Relaxed structures from a DFT study of gaseous CoMe(CO)2; name: dicarbonyl(methyl)cobalt

They can include metastable forms and fragments. An ion may have rearranged or come apart. Learned potentials proposed many of the starting structures.

The neutral form of CoMe(CO)2 (3 C, 1 Co, 3 H and 2 O atoms, triplet), relaxed in ωB97X-D3(BJ):
9
pbc="F F F"
Co -0.394 0.08 0.157
C 1.248 -1.044 0.042
H 2.151 -0.508 0.359
H 1.438 -1.414 -0.973
H 1.155 -1.924 0.692
C -2.097 0.298 0.923
O -3.119 0.403 1.401
C -0.286 1.619 -0.952
O -0.097 2.491 -1.649

The cation of CoMe(CO)2 (3 C, 1 Co, 3 H and 2 O atoms, charge +1, doublet), relaxed in ωB97X-D3(BJ):
9
pbc="F F F"
Co -0.44 -0.14 0.336
C 1.259 -0.839 -0.134
H 2.127 -0.273 0.201
H 1.376 -1.182 -1.162
H 1.047 -1.692 0.552
C -2.236 0.271 1.052
O -3.251 0.532 1.438
C -0.077 1.246 -0.79
O 0.194 2.076 -1.493

The anion of CoMe(CO)2 (3 C, 1 Co, 3 H and 2 O atoms, charge -1, doublet), relaxed in ωB97X-D3(BJ):
9
pbc="F F F"
Co 0.06 -0.161 -0.286
C -0.397 0.647 1.533
H -0.963 -0.034 2.184
H 0.51 0.941 2.083
H -1.004 1.558 1.415
C 1.038 0.49 -1.611
O 1.674 0.877 -2.504
C -0.341 -1.669 -1.114
O -0.577 -2.648 -1.701
